Relaxed point defects in YZrNi2 (Pmmn)

Each is one defect in a periodic cell, named by the atoms that it adds and removes. Nearby atoms may have rearranged, and its site needn't be the most stable one. Unless it was free, the lattice is the bulk crystal's, which may come from another functional.

One interstitial He atom (HeNi8Y4Zr4), relaxed in r2SCAN with the lattice free:
17
Lattice="-3.5311 -4.1682 0 -7.0621 0 0 17.6553 0 -10.1848" pbc="T T T"
He 11.476 -1.042 -10.184
Y 9.654 -1.042 -8.901
Y 13.298 -1.042 -8.901
Ni 4.414 -3.148 -8.098
Ni 7.945 -3.104 -8.098
Ni 4.414 -1.042 -6.689
Ni 7.945 -1.042 -6.638
Zr 2.648 -3.126 -6.152
Zr 6.179 -3.126 -6.152
Zr 0.883 -1.042 -4.06
Zr 4.414 -1.042 -4.109
Ni -0.883 -3.126 -3.578
Ni 2.648 -3.126 -3.578
Ni -0.943 -1.042 -2.145
Ni 2.708 -1.042 -2.145
Y -6.179 -3.16 -1.322
Y -2.648 -3.092 -1.322
